Relaxed structures from a DFT study of an adlayer of NH2 on Si-terminated CoSi2(111)

They can include metastable forms and reference structures, such as a clean host or a free molecule. Learned potentials proposed many of the starting structures, and made any amorphous part.

A slab (Co36H22N11Si72), relaxed in rev-vdW-DF2 with the first 54 atoms held:
141
Lattice="11.3475 0 0 -5.6737 9.8272 0 0 0 27.5" pbc="T T F"
Si 0 2.184 6
Si 3.783 2.184 6
Si 7.565 2.184 6
Si -1.891 5.46 6
Si 1.891 5.46 6
Si 5.674 5.46 6
Si -3.782 8.735 6
Si 0 8.735 6
Si 3.783 8.735 6
Co 1.891 1.092 6.772
Co 5.674 1.092 6.772
Co 9.456 1.092 6.772
Co 0 4.368 6.772
Co 3.783 4.368 6.772
Co 7.565 4.368 6.772
Co -1.891 7.643 6.772
Co 1.891 7.643 6.772
Co 5.674 7.643 6.772
Si 0 0 7.544
Si 3.783 0 7.544
Si 7.565 0 7.544
Si -1.891 3.276 7.544
Si 1.891 3.276 7.544
Si 5.674 3.276 7.544
Si -3.783 6.552 7.544
Si 0 6.552 7.544
Si 3.783 6.552 7.544
Si 1.891 1.092 9.088
Si 5.674 1.092 9.088
Si 9.456 1.092 9.088
Si 0 4.368 9.088
Si 3.783 4.368 9.088
Si 7.565 4.368 9.088
Si -1.891 7.643 9.088
Si 1.891 7.643 9.088
Si 5.674 7.643 9.088
Co 0 0 9.861
Co 3.783 0 9.861
Co 7.565 0 9.861
Co -1.891 3.276 9.861
Co 1.891 3.276 9.861
Co 5.674 3.276 9.861
Co -3.783 6.552 9.861
Co 0 6.552 9.861
Co 3.783 6.552 9.861
Si 0 2.184 10.633
Si 3.783 2.184 10.633
Si 7.565 2.184 10.633
Si -1.891 5.46 10.633
Si 1.891 5.46 10.633
Si 5.674 5.46 10.633
Si -3.782 8.735 10.633
Si 0 8.735 10.633
Si 3.783 8.735 10.633
Si 7.564 0.061 12.15
Si -3.747 6.549 12.134
Si 0.01 6.531 12.136
Si 3.788 6.572 12.129
Si 0.052 0.049 12.151
Si 3.804 0.066 12.176
Si -1.843 3.283 12.18
Si 1.937 3.267 12.186
Si 5.655 3.258 12.171
Co -3.747 8.762 12.886
Co 0.006 8.752 12.868
Co 3.799 8.831 12.945
Co -1.858 5.488 13.041
Co 1.9 5.497 13.027
Co 5.667 5.509 12.993
Co 0.097 2.183 13.09
Co 7.538 2.221 13.065
Co 3.796 2.168 13.208
Si 1.894 7.7 13.449
Si 7.57 4.415 13.511
Si -1.875 7.684 13.536
Si 5.702 7.705 13.459
Si 9.482 1.155 13.553
Si 3.791 4.391 13.565
Si 0.008 4.359 13.665
Si 1.921 0.972 13.847
Si 5.69 0.984 13.773
Si 3.818 8.079 15.161
Si -3.78 8.274 15.191
Si 0.051 8.26 15.155
Si 7.555 1.533 15.346
Si 1.924 4.792 15.297
Si 5.7 4.819 15.276
Si 3.817 1.496 15.445
Si 0.084 1.565 15.43
Si -1.829 4.912 15.386
Co 1.918 6.982 15.54
Co 9.491 0.43 15.641
Co 7.637 3.746 15.611
Co 5.718 6.994 15.557
Co 3.81 3.7 15.72
Co -1.872 7.128 15.742
Co -0.004 3.778 15.916
Co 5.74 0.495 16.125
Co 1.92 0.511 16.248
Si 3.809 5.956 16.542
Si 9.399 2.574 16.606
Si 7.547 5.979 16.568
Si 0.057 6.123 16.574
Si 2.03 9.064 16.587
Si 5.594 9.085 16.61
Si 5.758 2.769 16.675
Si -1.893 8.966 16.977
Si 2.419 2.66 17.234
N 0.837 3.393 17.719
N -0.562 9.712 17.938
N -3.216 9.529 18.036
H 0.231 2.75 18.242
H 0.875 4.282 18.258
N 7.335 5.923 18.341
N 3.808 6.141 18.323
N 9.252 2.403 18.368
N 5.973 2.989 18.43
N 0.213 6.162 18.356
N 2.08 8.839 18.362
N 5.493 8.753 18.366
H -3.973 8.92 18.381
H 0.173 9.13 18.371
H 4.828 0.623 18.591
H 6.2 3.979 18.623
H 4.812 8.007 18.568
H 2.749 8.1 18.614
H 2.699 0.439 18.72
H 6.811 2.466 18.72
H 6.902 6.778 18.711
H 0.783 6.952 18.682
H 9.687 1.607 18.834
N 3.13 2.41 18.842
H 2.98 5.721 18.758
H 4.634 5.711 18.756
H -3.163 5.735 18.881
H -0.68 6.189 18.856
H 2.316 9.693 18.878
H 4.131 2.654 18.959
H 9.235 3.224 18.975
H 5.314 9.554 18.979
H 2.584 2.737 19.64

A slab (Co36H22N11Si72), relaxed in rev-vdW-DF2 with the first 54 atoms held:
141
Lattice="11.3475 0 0 -5.6737 9.8272 0 0 0 27.5" pbc="T T F"
Si 0 2.184 6
Si 3.783 2.184 6
Si 7.565 2.184 6
Si -1.891 5.46 6
Si 1.891 5.46 6
Si 5.674 5.46 6
Si -3.782 8.735 6
Si 0 8.735 6
Si 3.783 8.735 6
Co 1.891 1.092 6.772
Co 5.674 1.092 6.772
Co 9.456 1.092 6.772
Co 0 4.368 6.772
Co 3.783 4.368 6.772
Co 7.565 4.368 6.772
Co -1.891 7.643 6.772
Co 1.891 7.643 6.772
Co 5.674 7.643 6.772
Si 0 0 7.544
Si 3.783 0 7.544
Si 7.565 0 7.544
Si -1.891 3.276 7.544
Si 1.891 3.276 7.544
Si 5.674 3.276 7.544
Si -3.783 6.552 7.544
Si 0 6.552 7.544
Si 3.783 6.552 7.544
Si 1.891 1.092 9.088
Si 5.674 1.092 9.088
Si 9.456 1.092 9.088
Si 0 4.368 9.088
Si 3.783 4.368 9.088
Si 7.565 4.368 9.088
Si -1.891 7.643 9.088
Si 1.891 7.643 9.088
Si 5.674 7.643 9.088
Co 0 0 9.861
Co 3.783 0 9.861
Co 7.565 0 9.861
Co -1.891 3.276 9.861
Co 1.891 3.276 9.861
Co 5.674 3.276 9.861
Co -3.783 6.552 9.861
Co 0 6.552 9.861
Co 3.783 6.552 9.861
Si 0 2.184 10.633
Si 3.783 2.184 10.633
Si 7.565 2.184 10.633
Si -1.891 5.46 10.633
Si 1.891 5.46 10.633
Si 5.674 5.46 10.633
Si -3.782 8.735 10.633
Si 0 8.735 10.633
Si 3.783 8.735 10.633
Si 0.001 6.573 12.139
Si 3.818 6.582 12.139
Si 0.053 0.026 12.194
Si 3.773 0.023 12.202
Si 7.579 0.052 12.196
Si 5.686 3.202 12.175
Si 9.464 3.217 12.173
Si 1.917 3.255 12.17
Si -3.764 6.571 12.151
Co -1.877 5.462 12.887
Co 5.681 5.459 12.87
Co -0.031 8.75 12.92
Co 1.912 5.534 12.959
Co -3.769 8.715 12.969
Co 3.847 8.765 12.958
Co 0.029 2.205 13.077
Co 3.795 2.188 13.115
Co 7.561 2.185 13.167
Si 0.008 4.422 13.49
Si 3.798 4.415 13.496
Si 7.572 4.42 13.473
Si 1.895 7.729 13.488
Si 9.478 1.063 13.732
Si -1.882 7.592 13.724
Si 5.7 7.578 13.725
Si 1.9 1.024 13.788
Si 5.677 1 13.837
Si 1.903 5.022 15.244
Si 5.685 5.187 15.181
Si -1.878 5.288 15.24
Si -3.801 8.439 15.264
Si 0.029 8.42 15.266
Si 3.837 8.377 15.281
Si 0.055 1.816 15.393
Si 3.794 1.765 15.435
Si 7.53 1.705 15.497
Co 7.61 3.942 15.615
Co 1.923 7.209 15.621
Co -0.047 4.022 15.659
Co 3.809 3.97 15.655
Co 9.494 0.703 15.996
Co 1.956 0.696 16.14
Co 5.71 7.253 16.075
Co -1.898 7.421 16.056
Co 5.65 0.679 16.179
Si 9.471 2.998 16.621
Si 5.702 3.079 16.597
Si 7.553 6.006 16.64
Si 0.098 6.147 16.604
Si 3.733 6.116 16.606
Si 1.857 2.964 16.707
Si 1.936 9.257 16.711
Si 5.71 9.524 16.729
Si 3.176 0.043 17.927
N 5.664 8.199 17.932
N -2.08 8.101 17.959
N 4.919 0.525 18.067
N -1.768 3.187 18.388
N 1.612 3.228 18.422
N 5.63 3.271 18.364
N 7.651 5.867 18.427
N 0.301 6.082 18.375
N 3.535 6.243 18.384
H -2.771 7.481 18.425
H 4.789 7.943 18.409
H 5.077 1.454 18.497
H -1.201 7.92 18.457
H 6.466 8.038 18.546
N 1.913 9 18.482
H -0.16 9.683 18.579
H -0.799 3.044 18.713
H 4.794 3.712 18.75
H 1.42 4.188 18.723
H 8.316 5.125 18.698
H 2.6 5.927 18.675
H 6.743 5.658 18.848
H 0.579 6.962 18.824
H 2.545 8.233 18.753
H 8.962 2.57 18.924
H 6.472 3.553 18.862
H -0.454 5.627 18.899
H 4.232 5.74 18.941
H 7.836 0.003 19.029
H 2.162 2.675 19.085
N 2.534 0.471 19.512
H 1.526 0.562 19.62
H 2.964 0.121 20.37

A slab (Co36H22N11Si72), relaxed in rev-vdW-DF2 with the first 54 atoms held:
141
Lattice="11.3475 0 0 -5.6737 9.8272 0 0 0 27.5" pbc="T T F"
Si 0 2.184 6
Si 3.783 2.184 6
Si 7.565 2.184 6
Si -1.891 5.46 6
Si 1.891 5.46 6
Si 5.674 5.46 6
Si -3.782 8.735 6
Si 0 8.735 6
Si 3.783 8.735 6
Co 1.891 1.092 6.772
Co 5.674 1.092 6.772
Co 9.456 1.092 6.772
Co 0 4.368 6.772
Co 3.783 4.368 6.772
Co 7.565 4.368 6.772
Co -1.891 7.643 6.772
Co 1.891 7.643 6.772
Co 5.674 7.643 6.772
Si 0 0 7.544
Si 3.783 0 7.544
Si 7.565 0 7.544
Si -1.891 3.276 7.544
Si 1.891 3.276 7.544
Si 5.674 3.276 7.544
Si -3.783 6.552 7.544
Si 0 6.552 7.544
Si 3.783 6.552 7.544
Si 1.891 1.092 9.088
Si 5.674 1.092 9.088
Si 9.456 1.092 9.088
Si 0 4.368 9.088
Si 3.783 4.368 9.088
Si 7.565 4.368 9.088
Si -1.891 7.643 9.088
Si 1.891 7.643 9.088
Si 5.674 7.643 9.088
Co 0 0 9.861
Co 3.783 0 9.861
Co 7.565 0 9.861
Co -1.891 3.276 9.861
Co 1.891 3.276 9.861
Co 5.674 3.276 9.861
Co -3.783 6.552 9.861
Co 0 6.552 9.861
Co 3.783 6.552 9.861
Si 0 2.184 10.633
Si 3.783 2.184 10.633
Si 7.565 2.184 10.633
Si -1.891 5.46 10.633
Si 1.891 5.46 10.633
Si 5.674 5.46 10.633
Si -3.782 8.735 10.633
Si 0 8.735 10.633
Si 3.783 8.735 10.633
Si 0.017 0.008 12.129
Si 7.571 0.008 12.133
Si -1.875 3.302 12.135
Si 1.913 3.308 12.137
Si 5.695 3.294 12.137
Si -3.766 6.569 12.143
Si 3.799 6.563 12.135
Si -1.869 9.825 12.131
Si 0.011 6.572 12.151
Co 0.017 2.241 13.003
Co 3.809 2.207 12.987
Co 7.583 2.214 13.014
Co -1.882 5.492 13.028
Co 1.916 5.487 13.041
Co 5.683 5.484 13.034
Co -3.763 8.759 13.023
Co 0.004 8.772 13.05
Co 3.789 8.758 13.016
Si 1.902 1.109 13.482
Si 5.695 1.116 13.547
Si 9.486 1.102 13.498
Si 1.891 7.652 13.548
Si 5.688 7.664 13.528
Si 0.007 4.401 13.564
Si 3.801 4.357 13.579
Si 7.578 4.372 13.555
Si -1.887 7.646 13.608
Si 7.641 1.304 15.202
Si 0.001 1.387 15.23
Si 3.795 1.366 15.191
Si 1.948 4.588 15.223
Si 5.682 4.602 15.243
Si -1.911 4.625 15.277
Si -3.758 7.89 15.316
Si 0.011 7.946 15.288
Si 3.769 7.892 15.258
Co 1.891 0.239 15.533
Co 9.5 0.218 15.573
Co 1.863 6.745 15.647
Co 5.688 6.789 15.579
Co 5.723 0.31 15.666
Co 7.56 3.455 15.657
Co 0.013 3.579 15.667
Co 3.776 3.518 15.764
Co -1.887 6.819 15.784
Si 1.84 2.354 16.552
Si 9.492 2.389 16.59
Si 7.479 5.635 16.59
Si 3.811 5.824 16.581
Si 1.898 8.929 16.614
Si 5.692 9.004 16.568
Si -1.913 9.141 16.574
Si 6.162 2.191 17.091
Si 0.449 5.434 17.057
N 4.598 2.987 17.524
N -1.042 6.348 17.544
H 3.937 2.386 18.051
H 4.746 3.822 18.11
H -1.741 5.815 18.096
H -0.822 7.178 18.111
N 1.962 2.141 18.311
N 7.62 5.492 18.347
N 3.952 5.961 18.329
N -1.907 9.201 18.344
N 5.772 9.185 18.338
N 9.632 2.241 18.359
N 1.822 8.741 18.369
H 1.288 1.44 18.643
H 10.319 1.521 18.617
H 3.197 0.149 18.705
N 6.797 2.065 18.713
N 1.129 5.077 18.699
H 4.892 5.989 18.727
H 2.542 8.097 18.717
H -4.707 8.824 18.747
H -0.966 9.28 18.745
H 1.834 3.025 18.819
H -1.492 3.114 18.844
H 7.322 4.603 18.761
H 4.979 8.762 18.831
H 7.813 1.966 18.871
H 3.276 5.449 18.902
H 7.415 6.292 18.949
H 1.849 9.623 18.89
H 1.271 5.97 19.19
H 0.442 4.562 19.264
H 6.209 1.786 19.498

A slab (Co36H26N13Si72), relaxed in rev-vdW-DF2 with the first 54 atoms held:
147
Lattice="11.3475 0 0 -5.6737 9.8272 0 0 0 27.5" pbc="T T F"
Si 0 2.184 6
Si 3.783 2.184 6
Si 7.565 2.184 6
Si -1.891 5.46 6
Si 1.891 5.46 6
Si 5.674 5.46 6
Si -3.782 8.735 6
Si 0 8.735 6
Si 3.783 8.735 6
Co 1.891 1.092 6.772
Co 5.674 1.092 6.772
Co 9.456 1.092 6.772
Co 0 4.368 6.772
Co 3.783 4.368 6.772
Co 7.565 4.368 6.772
Co -1.891 7.643 6.772
Co 1.891 7.643 6.772
Co 5.674 7.643 6.772
Si 0 0 7.544
Si 3.783 0 7.544
Si 7.565 0 7.544
Si -1.891 3.276 7.544
Si 1.891 3.276 7.544
Si 5.674 3.276 7.544
Si -3.783 6.552 7.544
Si 0 6.552 7.544
Si 3.783 6.552 7.544
Si 1.891 1.092 9.088
Si 5.674 1.092 9.088
Si 9.456 1.092 9.088
Si 0 4.368 9.088
Si 3.783 4.368 9.088
Si 7.565 4.368 9.088
Si -1.891 7.643 9.088
Si 1.891 7.643 9.088
Si 5.674 7.643 9.088
Co 0 0 9.861
Co 3.783 0 9.861
Co 7.565 0 9.861
Co -1.891 3.276 9.861
Co 1.891 3.276 9.861
Co 5.674 3.276 9.861
Co -3.783 6.552 9.861
Co 0 6.552 9.861
Co 3.783 6.552 9.861
Si 0 2.184 10.633
Si 3.783 2.184 10.633
Si 7.565 2.184 10.633
Si -1.891 5.46 10.633
Si 1.891 5.46 10.633
Si 5.674 5.46 10.633
Si -3.782 8.735 10.633
Si 0 8.735 10.633
Si 3.783 8.735 10.633
Si 3.774 6.516 12.14
Si 7.563 0.008 12.174
Si 1.924 3.228 12.188
Si 5.69 3.233 12.176
Si -1.851 3.255 12.176
Si -0.022 6.547 12.175
Si -3.737 6.555 12.172
Si -5.652 9.814 12.18
Si -1.908 9.82 12.199
Co 1.879 5.429 12.89
Co 5.668 5.438 12.882
Co 3.755 8.712 12.945
Co 0.039 2.142 12.991
Co 3.814 2.177 12.979
Co 7.592 2.171 12.958
Co -1.887 5.452 13.039
Co -0.013 8.761 12.952
Co -3.788 8.718 13.091
Si 1.855 7.622 13.534
Si 5.633 7.6 13.487
Si 7.529 4.361 13.564
Si 9.468 1.075 13.683
Si 0.015 4.337 13.664
Si 3.799 4.387 13.69
Si 1.958 1.11 13.822
Si 5.689 1.104 13.782
Si -1.84 7.672 13.784
Si 1.808 5.235 15.179
Si 5.849 5.515 15.191
Si 0.207 2.109 15.333
Si 7.531 2.143 15.282
Si 3.833 2.38 15.331
Si -1.716 5.699 15.35
Si 0.24 8.671 15.273
Si 3.991 8.895 15.266
Si -3.493 8.868 15.412
Co 2.247 7.428 15.725
Co 5.925 7.767 15.666
Co 7.855 4.371 15.812
Co 9.494 1.208 15.973
Co -0.097 4.245 15.98
Co 3.871 4.685 15.97
Co 5.704 1.109 16.117
Co -1.635 7.769 16.137
Co 2.155 1.148 16.21
Si 5.856 3.49 16.628
Si -3.72 6.565 16.635
Si 2.025 9.643 16.628
Si 0.193 0.009 16.742
Si 0.313 6.471 16.698
Si 4.223 6.826 16.785
Si 1.515 3.057 17.332
Si -1.838 3.836 17.371
N 2.868 4.232 17.682
N 9.314 2.075 17.794
Si 3.339 0.368 17.957
N 5.047 0.999 18.031
N -1.751 8.461 18.016
H 2.421 5.065 18.1
H 8.387 1.915 18.201
H 10.002 1.587 18.398
N 5.799 3.676 18.424
H 3.545 3.867 18.37
N 0.67 6.482 18.444
N 7.285 6.573 18.39
N 1.983 9.335 18.398
H 5.037 1.928 18.479
H -2.4 7.856 18.528
H -0.841 8.365 18.482
N 5.558 9.796 18.492
H 5.652 0.392 18.601
H 5.937 4.678 18.624
N 4.167 7.043 18.555
H 2.767 8.718 18.66
H 1.003 7.397 18.777
H 6.987 7.482 18.76
H 4.937 9.028 18.778
H 6.574 3.196 18.896
H 7.699 0.315 19.028
N -1.89 4.627 19.001
H -3.321 6.16 18.97
H -0.117 6.156 19.016
H 3.374 6.588 19.016
H 5.034 6.755 19.023
N 1.05 2.847 19.05
H -4.929 9.793 19.063
H 0.297 2.195 19.277
H 8.636 4.324 19.538
N 2.679 0.473 19.589
H 0.931 3.727 19.558
H -1.082 4.317 19.553
H 2.27 1.389 19.821
H 3.237 0.107 20.362

A slab (Co36H26N13Si72), relaxed in rev-vdW-DF2 with the first 54 atoms held:
147
Lattice="11.3475 0 0 -5.6737 9.8272 0 0 0 27.5" pbc="T T F"
Si 0 2.184 6
Si 3.783 2.184 6
Si 7.565 2.184 6
Si -1.891 5.46 6
Si 1.891 5.46 6
Si 5.674 5.46 6
Si -3.782 8.735 6
Si 0 8.735 6
Si 3.783 8.735 6
Co 1.891 1.092 6.772
Co 5.674 1.092 6.772
Co 9.456 1.092 6.772
Co 0 4.368 6.772
Co 3.783 4.368 6.772
Co 7.565 4.368 6.772
Co -1.891 7.643 6.772
Co 1.891 7.643 6.772
Co 5.674 7.643 6.772
Si 0 0 7.544
Si 3.783 0 7.544
Si 7.565 0 7.544
Si -1.891 3.276 7.544
Si 1.891 3.276 7.544
Si 5.674 3.276 7.544
Si -3.783 6.552 7.544
Si 0 6.552 7.544
Si 3.783 6.552 7.544
Si 1.891 1.092 9.088
Si 5.674 1.092 9.088
Si 9.456 1.092 9.088
Si 0 4.368 9.088
Si 3.783 4.368 9.088
Si 7.565 4.368 9.088
Si -1.891 7.643 9.088
Si 1.891 7.643 9.088
Si 5.674 7.643 9.088
Co 0 0 9.861
Co 3.783 0 9.861
Co 7.565 0 9.861
Co -1.891 3.276 9.861
Co 1.891 3.276 9.861
Co 5.674 3.276 9.861
Co -3.783 6.552 9.861
Co 0 6.552 9.861
Co 3.783 6.552 9.861
Si 0 2.184 10.633
Si 3.783 2.184 10.633
Si 7.565 2.184 10.633
Si -1.891 5.46 10.633
Si 1.891 5.46 10.633
Si 5.674 5.46 10.633
Si -3.782 8.735 10.633
Si 0 8.735 10.633
Si 3.783 8.735 10.633
Si 3.796 6.538 12.15
Si 0.04 0.002 12.173
Si 3.796 0.002 12.177
Si 7.574 0.024 12.176
Si -1.86 3.245 12.181
Si 5.679 3.245 12.187
Si 1.918 3.262 12.188
Si -3.745 6.541 12.169
Si 0.008 6.538 12.174
Co 5.66 5.461 12.919
Co -0.008 8.753 12.937
Co 3.797 8.758 12.929
Co 0.029 2.163 12.988
Co 3.788 2.164 12.961
Co 7.582 2.179 13.018
Co -1.867 5.441 12.999
Co 1.923 5.46 12.96
Co -3.744 8.723 12.96
Si 1.893 7.665 13.512
Si 5.679 7.653 13.54
Si 7.535 4.387 13.564
Si 9.475 1.081 13.734
Si 0.042 4.357 13.67
Si -1.864 7.653 13.746
Si 1.917 1.064 13.775
Si 5.665 1.088 13.787
Si 3.804 4.349 13.75
Si 5.767 5.321 15.225
Si 0.136 2.033 15.302
Si 3.735 2.162 15.269
Si 1.898 5.244 15.299
Si -1.753 5.636 15.307
Si -3.746 8.687 15.284
Si 0.056 8.69 15.264
Si 3.841 8.8 15.274
Si 7.474 2.028 15.356
Co 1.973 7.526 15.7
Co 5.685 7.533 15.739
Co 7.852 4.255 15.812
Co 9.48 1.135 16.041
Co -0.102 4.201 15.971
Co 5.581 1.032 16.132
Co 3.921 4.316 16.061
Co -1.823 7.728 16.101
Co 2.022 0.968 16.16
Si 7.557 6.441 16.555
Si 3.808 6.594 16.639
Si 5.92 3.381 16.747
Si 0.2 6.43 16.695
Si 1.904 9.639 16.651
Si 5.756 9.662 16.719
Si 1.381 2.92 17.285
Si -1.884 3.786 17.37
N 2.904 3.849 17.751
N 9.429 2.043 17.864
Si 3.211 0.28 17.955
N 4.929 0.839 18.037
N -1.978 8.344 17.998
H 2.62 4.686 18.278
N 7.201 6.563 18.315
H 8.599 1.791 18.408
H -1.076 1.869 18.446
H 3.426 3.264 18.417
N 0.5 6.438 18.442
N 3.693 6.832 18.412
N 1.843 9.37 18.425
H 5.535 0.144 18.498
H 5.118 1.734 18.523
N 5.992 3.459 18.548
H 6.66 7.416 18.538
H -2.667 7.748 18.485
H -1.096 8.191 18.502
N 5.622 9.31 18.459
H 6.675 5.741 18.623
H 2.594 8.725 18.71
H 4.779 8.768 18.691
H 2.774 6.588 18.805
N 0.689 2.597 18.914
H 0.715 7.354 18.851
H 0.001 0.325 19.043
H 6.922 3.599 18.951
H 5.32 4.072 19.013
N -1.965 4.569 18.967
H -0.193 5.912 18.993
H 4.439 6.44 18.993
H 7.533 0.353 19.053
H -2.541 5.412 19.069
H 0.334 3.454 19.351
H 1.401 2.169 19.525
N 2.727 0.605 19.648
H -2.027 3.978 19.797
H 1.898 0.081 19.94
H 3.469 0.419 20.329

A slab (Co36H26N13Si72), relaxed in rev-vdW-DF2 with the first 54 atoms held:
147
Lattice="11.3475 0 0 -5.6737 9.8272 0 0 0 27.5" pbc="T T F"
Si 0 2.184 6
Si 3.783 2.184 6
Si 7.565 2.184 6
Si -1.891 5.46 6
Si 1.891 5.46 6
Si 5.674 5.46 6
Si -3.782 8.735 6
Si 0 8.735 6
Si 3.783 8.735 6
Co 1.891 1.092 6.772
Co 5.674 1.092 6.772
Co 9.456 1.092 6.772
Co 0 4.368 6.772
Co 3.783 4.368 6.772
Co 7.565 4.368 6.772
Co -1.891 7.643 6.772
Co 1.891 7.643 6.772
Co 5.674 7.643 6.772
Si 0 0 7.544
Si 3.783 0 7.544
Si 7.565 0 7.544
Si -1.891 3.276 7.544
Si 1.891 3.276 7.544
Si 5.674 3.276 7.544
Si -3.783 6.552 7.544
Si 0 6.552 7.544
Si 3.783 6.552 7.544
Si 1.891 1.092 9.088
Si 5.674 1.092 9.088
Si 9.456 1.092 9.088
Si 0 4.368 9.088
Si 3.783 4.368 9.088
Si 7.565 4.368 9.088
Si -1.891 7.643 9.088
Si 1.891 7.643 9.088
Si 5.674 7.643 9.088
Co 0 0 9.861
Co 3.783 0 9.861
Co 7.565 0 9.861
Co -1.891 3.276 9.861
Co 1.891 3.276 9.861
Co 5.674 3.276 9.861
Co -3.783 6.552 9.861
Co 0 6.552 9.861
Co 3.783 6.552 9.861
Si 0 2.184 10.633
Si 3.783 2.184 10.633
Si 7.565 2.184 10.633
Si -1.891 5.46 10.633
Si 1.891 5.46 10.633
Si 5.674 5.46 10.633
Si -3.782 8.735 10.633
Si 0 8.735 10.633
Si 3.783 8.735 10.633
Si -3.766 6.564 12.149
Si 0.023 0.013 12.188
Si -1.864 3.235 12.172
Si 1.935 3.246 12.181
Si 5.671 3.229 12.172
Si 0.02 6.557 12.179
Si 3.771 6.565 12.169
Si -1.857 9.796 12.191
Si 1.9 9.821 12.187
Co -1.903 5.465 12.932
Co 1.913 5.453 12.944
Co 5.646 5.452 12.893
Co 3.799 2.138 12.981
Co 0.04 2.185 13.029
Co 7.577 2.164 12.989
Co -3.757 8.728 12.966
Co 0.03 8.722 12.963
Co 3.775 8.758 12.963
Si 7.536 4.382 13.476
Si 5.668 7.638 13.539
Si -0.013 4.401 13.557
Si 3.796 4.332 13.703
Si -1.869 7.628 13.75
Si 1.92 1.056 13.785
Si 5.687 1.063 13.8
Si 9.476 1.088 13.77
Si 1.913 7.627 13.781
Si 5.657 5.361 15.205
Si 0.048 1.976 15.335
Si 3.805 2.085 15.308
Si 7.565 2.057 15.298
Si -1.752 5.463 15.254
Si 1.981 5.477 15.261
Si -3.682 8.719 15.309
Si 0.048 8.68 15.266
Si 3.812 8.727 15.298
Co 7.668 4.307 15.664
Co 5.741 7.573 15.738
Co 0.179 4.189 15.783
Co 3.803 4.313 15.991
Co 9.495 1.072 16.108
Co -1.803 7.58 16.069
Co 1.945 7.57 16.127
Co 1.985 1.018 16.159
Co 5.713 0.998 16.155
Si 5.809 3.299 16.592
Si -1.793 3.367 16.605
Si 7.518 6.406 16.56
Si 0.084 6.304 16.695
Si 3.931 6.561 16.676
Si 5.762 9.667 16.767
Si 1.885 9.809 16.876
Si 1.484 2.915 17.29
N 2.916 3.916 17.776
Si 3.175 0.277 17.896
N -2.019 8.352 17.925
N 4.899 0.861 18.015
N 8.691 0.895 17.953
N 1.731 8.378 17.978
H 2.621 4.791 18.22
H 8.419 1.803 18.33
N -2.046 3.811 18.335
N 7.244 6.272 18.343
H 3.595 3.491 18.425
N 5.865 3.48 18.391
H -2.776 7.817 18.364
H 0.868 8.048 18.421
H 4.909 1.795 18.452
N -0.059 6.245 18.497
N 4.119 6.674 18.467
H -1.194 8.105 18.491
N 5.527 9.389 18.509
H 9.382 0.44 18.573
H 8.319 3.883 18.604
H 6.112 4.454 18.626
H 2.516 8.246 18.622
H 5.438 0.267 18.659
H -0.82 5.579 18.712
H 5.033 8.508 18.72
H 4.958 6.186 18.797
H 6.838 7.097 18.797
N 0.782 2.641 18.914
H 6.534 2.867 18.87
H -3.325 5.907 18.902
H 0.086 1.892 18.991
H -1.522 3.293 19.045
H 0.783 5.899 18.97
H 3.338 6.402 19.07
H -4.982 9.508 19.1
H 0.466 3.472 19.418
N 2.552 0.41 19.546
H 2.092 1.299 19.774
H 3.132 0.075 20.317
